Relaxed point defects in NbGe (P213)

Each is one defect in a periodic cell, named by the atoms that it adds and removes. Nearby atoms may have rearranged, and its site needn't be the most stable one. Unless it was free, the lattice is the bulk crystal's, which may come from another functional.

P in place of one Nb atom (Ge32Nb31P), relaxed in r2SCAN:
64
Lattice="10.2719 0 0 0 10.2719 0 0 0 10.2719" pbc="T T T"
Ge 3.263 9.681 0.39
Ge 3.055 4.622 0.536
Ge 8.168 4.659 0.53
Ge 8.017 9.601 0.531
Nb 5.737 0.608 0.6
Nb 0.568 5.735 0.62
Nb 5.692 5.716 0.599
Nb 4.522 3.1 2.043
Nb 4.595 8.249 2.048
Nb 9.739 8.275 2.017
Ge 1.916 2.053 2.143
Ge 7.215 2.11 2.091
Nb 9.662 3.229 2.055
Ge 2.088 7.229 2.094
Ge 7.242 7.202 2.095
Ge 4.661 0.488 3.09
Ge 9.876 0.53 3.053
Ge 4.655 5.609 3.093
Ge 9.804 5.662 3.109
Nb 7.173 9.741 3.114
Nb 2.018 4.578 3.169
Nb 7.17 4.584 3.168
Nb 2.026 9.712 3.16
Nb 3.164 2.028 4.581
Nb 8.308 1.997 4.577
Nb 8.298 7.149 4.582
Nb 3.181 7.156 4.576
Ge 0.509 3.09 4.678
Ge 5.666 3.08 4.676
Ge 0.543 8.214 4.657
Ge 5.677 8.222 4.66
Ge 3.084 4.662 5.645
Ge 3.095 9.791 5.622
Ge 8.223 9.773 5.592
Nb 0.61 0.585 5.687
Nb 5.721 0.579 5.729
Ge 8.219 4.648 5.677
Nb 0.589 5.716 5.73
Nb 5.714 5.717 5.724
Nb 4.561 3.151 7.15
Nb 9.704 8.261 7.103
Ge 2.09 2.109 7.187
Ge 7.193 2.1 7.241
Nb 9.725 3.127 7.176
Ge 2.112 7.207 7.201
Ge 7.216 7.207 7.231
Nb 4.586 8.297 7.16
Ge 9.619 0.498 7.976
Ge 4.624 0.548 8.217
Ge 4.649 5.637 8.224
Ge 9.78 5.626 8.208
Nb 1.96 9.722 8.24
Nb 2.004 4.56 8.287
Nb 7.13 4.557 8.324
Nb 7.113 9.706 8.286
Ge 0.525 8.056 9.635
Nb 8.306 1.967 9.732
Nb 3.121 7.115 9.723
Nb 8.299 7.13 9.709
Nb 2.983 1.864 9.802
Ge 5.565 3.067 9.811
Ge 0.423 3.169 9.832
Ge 5.62 8.184 9.786
P 0.579 0.596 10.082

P in place of one Ge atom (Ge31Nb32P), relaxed in r2SCAN:
64
Lattice="10.2719 0 0 0 10.2719 0 0 0 10.2719" pbc="T T T"
Ge 8.213 4.624 0.516
Ge 3.077 4.677 0.482
Ge 3.08 9.74 0.477
Ge 8.224 9.778 0.493
Nb 0.616 0.616 0.616
Nb 5.715 0.559 0.573
Nb 0.573 5.715 0.559
Nb 5.713 5.698 0.577
Nb 4.507 3.103 1.978
Nb 9.768 3.108 1.999
Nb 4.575 8.259 2.004
Nb 9.702 8.267 2
P 2.082 2.082 2.082
Ge 7.206 2.078 2.076
Ge 2.076 7.206 2.078
Ge 7.214 7.199 2.074
Ge 4.677 0.482 3.077
Ge 9.74 0.477 3.08
Nb 1.978 4.507 3.103
Nb 7.134 4.562 3.149
Ge 4.626 5.606 3.061
Ge 9.781 5.623 3.059
Nb 7.142 9.693 3.134
Nb 1.999 9.768 3.108
Nb 3.103 1.978 4.507
Nb 8.259 2.004 4.575
Ge 5.606 3.061 4.626
Nb 3.149 7.134 4.562
Nb 8.286 7.132 4.567
Ge 0.516 8.213 4.624
Ge 5.639 8.199 4.643
Ge 0.482 3.077 4.677
Ge 3.061 4.626 5.606
Ge 8.199 4.643 5.639
Ge 3.059 9.781 5.623
Ge 8.188 9.776 5.643
Nb 0.559 0.573 5.715
Nb 5.698 0.577 5.713
Nb 0.577 5.713 5.698
Nb 5.7 5.7 5.7
Nb 4.562 3.149 7.134
Nb 9.693 3.134 7.142
Nb 4.567 8.286 7.132
Nb 9.709 8.281 7.127
Ge 2.078 2.076 7.206
Ge 7.199 2.074 7.214
Ge 2.074 7.214 7.199
Ge 7.207 7.207 7.207
Ge 4.624 0.516 8.213
Ge 9.778 0.493 8.224
Ge 4.643 5.639 8.199
Ge 9.776 5.643 8.188
Nb 2.004 4.575 8.259
Nb 7.132 4.567 8.286
Nb 2 9.702 8.267
Nb 7.127 9.709 8.281
Nb 8.267 2 9.702
Ge 0.477 3.08 9.74
Nb 3.134 7.142 9.693
Nb 8.281 7.127 9.709
Nb 3.108 1.999 9.768
Ge 5.623 3.059 9.781
Ge 0.493 8.224 9.778
Ge 5.643 8.188 9.776
